Relaxed structures: Fdd2 PdF4(010) on R-3c NdAlO3(10-11)

2 cells of PdF4(010) on 2 of NdAlO3(10-11), with [001] along [1-210]; the film is strained by +0.2% and −4.8% in the plane and +2.3% along its normal. The learned potential PET-MAD placed the film on the substrate, for up to three pairs of terminations. DFT then relaxed up to 6 Å on each side of the interface, with the rest of the substrate held and the rest of the film rigid, and the same atoms of each slab alone.

The interface (18 Al, 80 F, 18 Nd, 54 O and 20 Pd atoms), relaxed in r2SCAN+rVV10:
190
Lattice="-2.6784 4.5924 0 -7.874 -4.5924 0 0 0 60.48" pbc="T T F"
O -4.783 -2.648 7.886
Nd -2.859 -1.517 8.128
O -4.063 0.631 8.336
O -3.159 3.21 8.477
Al -7.959 1.466 9.434
Al -2.914 1.622 9.353
O -2.575 -0.174 10.194
O -7.935 -0.112 10.165
O -1.406 2.088 10.31
Nd -2.787 4.514 10.321
O -6.58 -2.408 10.39
Nd -5.328 -0.053 10.366
O -6.59 2.179 10.354
O -4.034 2.068 10.686
Al -7.997 -1.588 11.318
Al -2.694 -1.571 11.5
O -9.371 -0.769 12.369
O -4.111 -0.711 12.374
O -6.743 -0.7 12.512
O -1.472 -0.684 12.591
Nd -8.033 1.455 12.567
Nd -2.684 1.472 12.562
O -7.954 -3.029 12.665
O -5.463 1.584 12.744
Al -5.354 -0.056 13.634
Al -2.739 4.525 13.627
O -5.337 -1.719 14.54
O -2.739 2.873 14.54
Nd -7.975 -1.574 14.744
Nd -2.699 -1.574 14.744
O -9.188 0.506 14.744
O -3.912 0.506 14.744
O -6.55 0.651 14.948
O -1.273 0.651 14.948
Al -5.317 -3.101 15.828
Al -2.719 1.492 15.828
O -6.762 -2.26 16.707
O -4.164 2.332 16.707
O -4.124 -2.115 16.912
Nd -5.337 -0.035 16.912
Nd -0.06 -0.035 16.912
O -1.526 2.477 16.912
O -7.975 0.11 17.116
O -2.699 0.11 17.116
Al -7.955 -1.562 17.995
Al -2.678 -1.562 17.995
O -7.935 -3.234 18.875
O -5.337 1.358 18.875
Nd -5.296 -3.089 19.079
O -6.509 -1.009 19.079
Nd -2.699 1.503 19.079
O -3.911 3.583 19.079
O -9.147 -0.864 19.284
O -3.871 -0.864 19.284
Al -5.317 -0.023 20.163
Al -0.04 -0.023 20.163
O -6.762 0.817 21.042
O -1.486 0.817 21.042
O -6.722 -3.63 21.247
Nd -7.935 -1.55 21.247
Nd -2.658 -1.55 21.247
O -4.124 0.962 21.247
O -5.296 -1.405 21.451
O -2.699 3.187 21.451
Al -5.275 -3.065 22.341
Al -2.67 1.523 22.343
O -2.663 -0.138 23.227
O -7.933 -0.131 23.272
O -6.471 2.094 23.326
O -9.077 -2.504 23.395
Nd -5.287 0.008 23.407
Nd -2.713 4.57 23.445
O -6.447 -2.348 23.641
O -3.839 2.243 23.615
Al -7.911 -1.553 24.542
Al -5.316 3.038 24.538
O -4.165 -0.827 25.314
O -9.388 -0.757 25.447
O -1.43 -0.535 25.524
Nd -5.211 -3.026 25.603
O -5.329 1.52 25.6
O -6.773 -0.585 25.698
Nd -2.707 1.507 25.653
O -7.896 -2.942 25.788
Al -5.23 -0.034 26.61
Al -0.066 -0.004 26.631
F -3.813 0.547 27.401
O -5.528 -1.584 27.623
O -8.918 0.594 27.622
O -2.496 3 27.6
Nd -7.937 -1.565 27.902
F -1.031 0.801 27.883
F -6.423 0.857 27.892
F -4.983 2.951 28.531
Pd -5.232 -3.013 28.95
Pd -3.318 2.78 29.326
F -3.23 0.95 29.577
F -7.872 -0.078 29.928
F -6.806 -2.362 29.95
F -9.349 -1.988 30.088
F -0.349 0.127 30.329
F -4.228 -2.053 30.427
F -5.508 0.222 30.76
F -4.186 2.716 31.074
Pd -8.197 -2.911 31.492
Pd -5.671 1.755 31.784
F -6.868 -3.602 32.545
F -8.216 -1.218 32.582
F -3.141 -1.122 32.744
F -7.105 1.098 32.906
F -1.69 1.12 32.893
F -4.435 1.096 32.972
F -5.665 -1.168 33.181
F -3.023 3.463 33.221
Pd -7.147 -0.535 34.072
Pd -1.871 -0.535 34.072
F -7.343 -2.125 34.985
F -8.781 0.178 34.98
F -3.505 0.178 34.98
F -4.745 2.468 34.985
F -4.719 -2.132 35.584
F -6.141 0.18 35.574
F -0.864 0.18 35.574
F -2.121 2.46 35.584
Pd -9.784 -0.537 36.482
Pd -4.508 -0.537 36.482
F -6.917 -3.361 37.394
F -8.303 -1.152 37.39
F -3.026 -1.152 37.39
F -4.319 1.232 37.394
F -5.628 -1.065 37.981
F -7.008 1.146 37.98
F -1.732 1.146 37.98
F -3.03 3.527 37.981
Pd -5.808 -2.831 38.898
Pd -3.21 1.762 38.898
F -7.442 -2.118 39.805
F -8.682 0.172 39.81
F -3.406 0.172 39.81
F -4.844 2.474 39.805
F -4.801 -2.116 40.4
F -6.058 0.164 40.409
F -0.782 0.164 40.409
F -2.204 2.476 40.4
Pd -8.445 -2.833 41.308
Pd -5.847 1.759 41.308
F -6.963 -3.448 42.216
F -8.257 -1.065 42.219
F -2.98 -1.065 42.219
F -4.365 1.144 42.216
F -5.669 -1.15 42.805
F -6.967 1.231 42.807
F -1.691 1.231 42.807
F -3.071 3.442 42.805
Pd -7.147 -0.535 43.724
Pd -1.871 -0.535 43.724
F -7.343 -2.125 44.636
F -8.781 0.178 44.631
F -3.505 0.178 44.631
F -4.745 2.468 44.636
F -4.719 -2.132 45.235
F -6.141 0.18 45.225
F -0.864 0.18 45.225
F -2.121 2.46 45.235
Pd -9.784 -0.537 46.134
Pd -4.508 -0.537 46.134
F -6.92 -3.358 47.041
F -8.258 -1.076 47.006
F -2.982 -1.076 47.006
F -4.323 1.234 47.041
F -5.615 -1.057 47.642
F -3.018 3.535 47.642
F -6.966 1.177 47.846
F -1.689 1.177 47.846
Pd -5.868 -2.801 48.58
Pd -3.27 1.792 48.58
F -7.524 -2.036 49.358
F -4.926 2.556 49.358
F -8.872 0.224 49.509
F -3.596 0.224 49.509
F -4.94 -2.009 50.081
F -2.343 2.584 50.081
F -6.14 0.321 50.566
F -0.863 0.321 50.566
Pd -8.518 -2.5 51.014
Pd -5.92 2.093 51.014
F -6.944 -2.731 51.931
F -4.346 1.862 51.931
F -6.909 1.902 52.56
F -1.633 1.902 52.56

The strained slab of Fdd2 PdF4(010) alone (80 F and 20 Pd atoms), relaxed in r2SCAN+rVV10:
100
Lattice="-2.6784 4.5924 0 -7.874 -4.5924 0 0 0 38.4" pbc="T T F"
F -4.482 1.546 6.703
F -6.552 -0.211 7.33
F -1.946 1.103 7.269
F -5.055 -2.428 7.637
F -2.922 3.477 7.632
Pd -3.396 1.783 8.164
Pd -5.715 -1.093 8.71
F -4.021 -0.126 8.681
F -7.422 -2.124 9.008
F -5.042 2.523 9.124
F -0.752 0.218 9.766
F -2.261 2.315 9.796
F -6.51 0.254 9.954
F -4.964 -2.056 10.246
Pd -8.406 -2.761 10.625
Pd -5.877 1.883 10.74
F -4.241 1.204 11.297
F -6.841 -3.268 11.487
F -8.194 -0.985 11.606
F -2.851 -0.973 11.563
F -1.605 1.307 12.17
F -5.519 -0.926 12.297
F -2.956 3.59 12.269
F -6.837 1.373 12.351
Pd -7.086 -0.445 13.125
Pd -1.81 -0.445 13.125
F -7.283 -2.035 14.038
F -8.72 0.268 14.033
F -3.444 0.268 14.033
F -4.685 2.558 14.038
F -4.659 -2.043 14.637
F -6.08 0.27 14.627
F -0.804 0.27 14.627
F -2.061 2.55 14.637
Pd -9.723 -0.447 15.535
Pd -4.447 -0.447 15.535
F -6.857 -3.271 16.447
F -8.242 -1.062 16.443
F -2.966 -1.062 16.443
F -4.259 1.321 16.447
F -5.568 -0.976 17.034
F -6.947 1.236 17.033
F -1.671 1.236 17.033
F -2.97 3.617 17.034
Pd -5.747 -2.741 17.951
Pd -3.149 1.851 17.951
F -7.381 -2.028 18.858
F -8.622 0.261 18.863
F -3.346 0.261 18.863
F -4.783 2.564 18.858
F -4.741 -2.026 19.453
F -5.998 0.254 19.463
F -0.722 0.254 19.463
F -2.143 2.566 19.453
Pd -8.384 -2.743 20.361
Pd -5.786 1.849 20.361
F -6.903 -3.358 21.269
F -8.196 -0.975 21.273
F -2.92 -0.975 21.273
F -4.305 1.234 21.269
F -5.608 -1.06 21.858
F -6.907 1.32 21.86
F -1.631 1.32 21.86
F -3.01 3.532 21.858
Pd -7.086 -0.445 22.777
Pd -1.81 -0.445 22.777
F -7.283 -2.035 23.689
F -8.72 0.268 23.684
F -3.444 0.268 23.684
F -4.685 2.558 23.689
F -4.659 -2.043 24.288
F -6.08 0.27 24.279
F -0.804 0.27 24.279
F -2.061 2.55 24.288
Pd -9.723 -0.447 25.187
Pd -4.447 -0.447 25.187
F -6.86 -3.268 26.094
F -8.198 -0.987 26.059
F -2.922 -0.987 26.059
F -4.262 1.324 26.094
F -5.555 -0.968 26.695
F -2.957 3.625 26.695
F -6.905 1.267 26.899
F -1.629 1.267 26.899
Pd -5.808 -2.711 27.633
Pd -3.21 1.881 27.633
F -7.463 -1.946 28.411
F -4.866 2.646 28.411
F -8.812 0.314 28.562
F -3.535 0.314 28.562
F -4.88 -1.919 29.134
F -2.282 2.673 29.134
F -6.079 0.411 29.619
F -0.803 0.411 29.619
Pd -8.458 -2.41 30.067
Pd -5.86 2.182 30.067
F -6.884 -2.641 30.984
F -4.286 1.951 30.984
F -6.848 1.992 31.614
F -1.572 1.992 31.614
